Relaxed structures: FePTe

Films of FePTe with (001) faces were cut to different thicknesses. Each has the bulk's composition, and bare surfaces. Indices refer to the conventional cell of the ordered crystal (P21/c). The in-plane lattice was held at the bulk's, and all atoms relaxed.

FePTe (P21/c), relaxed in r2SCAN+rVV10:
{"group": "P2_1/c", "cell": {"a": 6.027, "b": 5.921, "c": 6.015, "beta": 113.42}, "sites": [["Fe", "4e", 0.2952, 0.517, 0.7959], ["P", "4e", 0.3606, 0.6462, 0.1625], ["Te", "4e", 0.1562, 0.1249, 0.8603]]}

The (001) surface of FePTe (P21/c), 5.5 Å film, relaxed in r2SCAN:
12
Lattice="6.0453 0 0 0 5.9381 0 0 0 16.9638" pbc="T T F"
Te 0.031 1.655 6.672
Te 4.754 4.56 6.707
P 2.985 0.435 7.409
P 1.752 3.401 7.372
Fe 0.993 5.46 7.473
Fe 3.644 2.474 8.081
Fe 6.01 3.464 8.883
Fe 2.615 0.478 9.491
P 1.856 2.537 9.591
P 0.623 5.503 9.555
Te 4.9 1.378 10.257
Te 3.577 4.283 10.292

The (001) surface of FePTe (P21/c), 5.5 Å film, relaxed in PBEsol:
12
Lattice="5.9866 0 0 0 5.8762 0 0 0 16.9638" pbc="T T F"
Te 4.707 4.5 6.722
Te 5.944 1.652 6.781
P 2.937 0.447 7.39
P 1.745 3.398 7.366
Fe 0.966 5.407 7.481
Fe 3.608 2.466 8.046
Fe 5.952 3.41 8.917
Fe 2.608 0.469 9.482
P 1.828 2.478 9.598
P 0.637 5.429 9.574
Te 4.853 1.376 10.242
Te 3.616 4.224 10.183

The (001) surface of FePTe (P21/c), 8.2 Å film, relaxed in r2SCAN:
18
Lattice="6.0453 0 0 0 5.9381 0 0 0 19.7056" pbc="T T F"
Te 4.742 5.178 6.396
P 1.788 3.891 6.858
Fe 3.662 2.944 7.028
Fe 0.981 5.764 7.411
P 2.946 0.865 7.521
Te 0.004 2.195 7.527
Te 3.565 3.734 9.325
P 0.574 5.05 9.392
Fe 2.544 0.107 9.619
Fe 5.892 3.076 10.087
P 1.816 2.081 10.313
Te 4.87 0.765 10.381
P 5.489 3.834 12.185
Te 2.386 5.164 12.178
Fe 1.409 2.795 12.294
Fe 4.773 5.913 12.677
P 0.602 0.922 12.848
Te 3.693 2.209 13.309

The (001) surface of FePTe (P21/c), 8.2 Å film, relaxed in PBEsol:
18
Lattice="5.9866 0 0 0 5.8762 0 0 0 19.7056" pbc="T T F"
Te 4.741 5.109 6.471
P 1.807 3.865 6.877
Fe 3.664 2.913 7.042
Fe 0.989 5.718 7.435
P 2.932 0.882 7.538
Te 0.02 2.172 7.588
Te 3.538 3.695 9.331
P 0.575 4.97 9.398
Fe 2.526 0.097 9.615
Fe 5.827 3.035 10.091
P 1.792 2.032 10.308
Te 4.815 0.757 10.375
Te 2.347 5.11 12.118
P 5.421 3.82 12.168
Fe 1.378 2.78 12.271
Fe 4.689 5.851 12.664
P 0.56 0.927 12.828
Te 3.612 2.171 13.235

The (001) surface of FePTe (P21/c), 11.0 Å film, relaxed in r2SCAN:
24
Lattice="6.0453 0 0 0 5.9381 0 0 0 22.4476" pbc="T T F"
Te 4.737 5.178 6.387
P 1.776 3.88 6.834
Fe 3.655 2.947 7.011
Fe 0.974 5.764 7.392
P 2.935 0.871 7.503
Te 6.04 2.189 7.534
Te 3.545 3.732 9.301
P 0.561 5.049 9.37
Fe 2.523 0.114 9.599
Fe 5.879 3.069 10.086
P 1.807 2.107 10.322
Te 4.882 0.735 10.425
Te 2.335 5.203 12.022
P 5.41 3.831 12.125
Fe 1.337 2.869 12.362
Fe 4.694 5.824 12.849
P 0.611 0.889 13.078
Te 3.672 2.206 13.147
Te 1.176 3.749 14.914
P 4.282 5.068 14.944
Fe 0.198 0.175 15.055
Fe 3.562 2.991 15.437
P 5.441 2.058 15.614
Te 2.48 0.76 16.061

The (001) surface of FePTe (P21/c), 11.0 Å film, relaxed in PBEsol:
24
Lattice="5.9866 0 0 0 5.8762 0 0 0 22.4476" pbc="T T F"
Te 4.744 5.113 6.464
P 1.801 3.856 6.869
Fe 3.665 2.916 7.037
Fe 0.992 5.718 7.43
P 2.931 0.888 7.54
Te 0.02 2.164 7.606
Te 3.534 3.702 9.319
P 0.573 4.971 9.386
Fe 2.518 0.111 9.613
Fe 5.827 3.031 10.1
P 1.797 2.063 10.332
Te 4.837 0.733 10.439
Te 2.31 5.143 12.009
P 5.35 3.813 12.115
Fe 1.32 2.846 12.347
Fe 4.629 5.765 12.834
P 0.588 0.905 13.061
Te 3.613 2.174 13.129
Te 1.14 3.712 14.842
P 4.216 4.988 14.907
Fe 0.168 0.158 15.018
Fe 3.482 2.96 15.411
P 5.346 2.02 15.578
Te 2.403 0.763 15.983

The (001) surface of FePTe (P21/c), 13.7 Å film, relaxed in r2SCAN:
30
Lattice="6.0453 0 0 0 5.9381 0 0 0 25.1894" pbc="T T F"
Te 4.727 5.174 6.382
P 1.766 3.88 6.815
Fe 3.646 2.945 6.997
Fe 0.963 5.765 7.378
P 2.924 0.871 7.489
Te 6.03 2.186 7.519
Te 3.533 3.731 9.286
P 0.546 5.054 9.357
Fe 2.512 0.113 9.584
Fe 5.868 3.069 10.071
P 1.798 2.104 10.308
Te 4.868 0.744 10.422
Te 2.316 5.207 11.999
P 5.398 3.837 12.105
Fe 1.318 2.865 12.344
Fe 4.681 5.834 12.846
P 0.6 0.868 13.085
Te 3.682 2.238 13.191
Te 1.13 3.713 14.768
P 4.201 5.073 14.881
Fe 0.131 0.1 15.118
Fe 3.486 3.082 15.605
P 5.452 2.085 15.832
Te 2.466 0.762 15.903
P 3.075 3.84 17.701
Te 6.013 5.155 17.671
Fe 5.036 2.796 17.811
Fe 2.353 5.914 18.192
P 4.232 0.911 18.374
Te 1.272 2.205 18.808

The (001) surface of FePTe (P21/c), 13.7 Å film, relaxed in PBEsol:
30
Lattice="5.9866 0 0 0 5.8762 0 0 0 25.1894" pbc="T T F"
Te 4.743 5.109 6.472
P 1.801 3.855 6.866
Fe 3.665 2.911 7.035
Fe 0.991 5.717 7.43
P 2.928 0.888 7.538
Te 0.02 2.161 7.608
Te 3.533 3.699 9.317
P 0.569 4.974 9.388
Fe 2.519 0.108 9.613
Fe 5.827 3.03 10.101
P 1.8 2.057 10.333
Te 4.834 0.741 10.449
Te 2.305 5.143 11.999
P 5.349 3.818 12.108
Fe 1.314 2.837 12.345
Fe 4.626 5.775 12.845
P 0.591 0.88 13.081
Te 3.636 2.205 13.19
Te 1.106 3.68 14.74
P 4.14 4.995 14.856
Fe 0.113 0.092 15.089
Fe 3.421 3.046 15.577
P 5.371 2.036 15.802
Te 2.407 0.761 15.872
Te 5.92 5.099 17.582
P 3.012 3.826 17.652
Fe 4.949 2.779 17.76
Fe 2.275 5.849 18.154
P 4.14 0.917 18.323
Te 1.197 2.171 18.717

The (001) surface of FePTe (P21/c), 13.7 Å film, relaxed in r2SCAN+rVV10:
30
Lattice="6.0245 0 0 0 5.9208 0 0 0 25.1894" pbc="T T F"
Te 4.722 5.158 6.4
P 1.768 3.868 6.827
Fe 3.646 2.935 7.01
Fe 0.967 5.75 7.393
P 2.924 0.87 7.503
Te 6.018 2.179 7.542
Te 3.527 3.722 9.295
P 0.548 5.038 9.368
Fe 2.512 0.111 9.594
Fe 5.85 3.058 10.079
P 1.799 2.096 10.315
Te 4.855 0.744 10.43
Te 2.31 5.19 12
P 5.377 3.828 12.107
Fe 1.316 2.858 12.345
Fe 4.662 5.819 12.845
P 0.6 0.867 13.083
Te 3.668 2.23 13.19
Te 1.123 3.704 14.759
P 4.179 5.056 14.874
Fe 0.128 0.098 15.11
Fe 3.466 3.072 15.595
P 5.43 2.077 15.821
Te 2.45 0.762 15.894
Te 5.984 5.139 17.647
P 3.054 3.831 17.687
Fe 5.011 2.79 17.797
Fe 2.332 5.895 18.179
P 4.21 0.908 18.362
Te 1.256 2.198 18.789
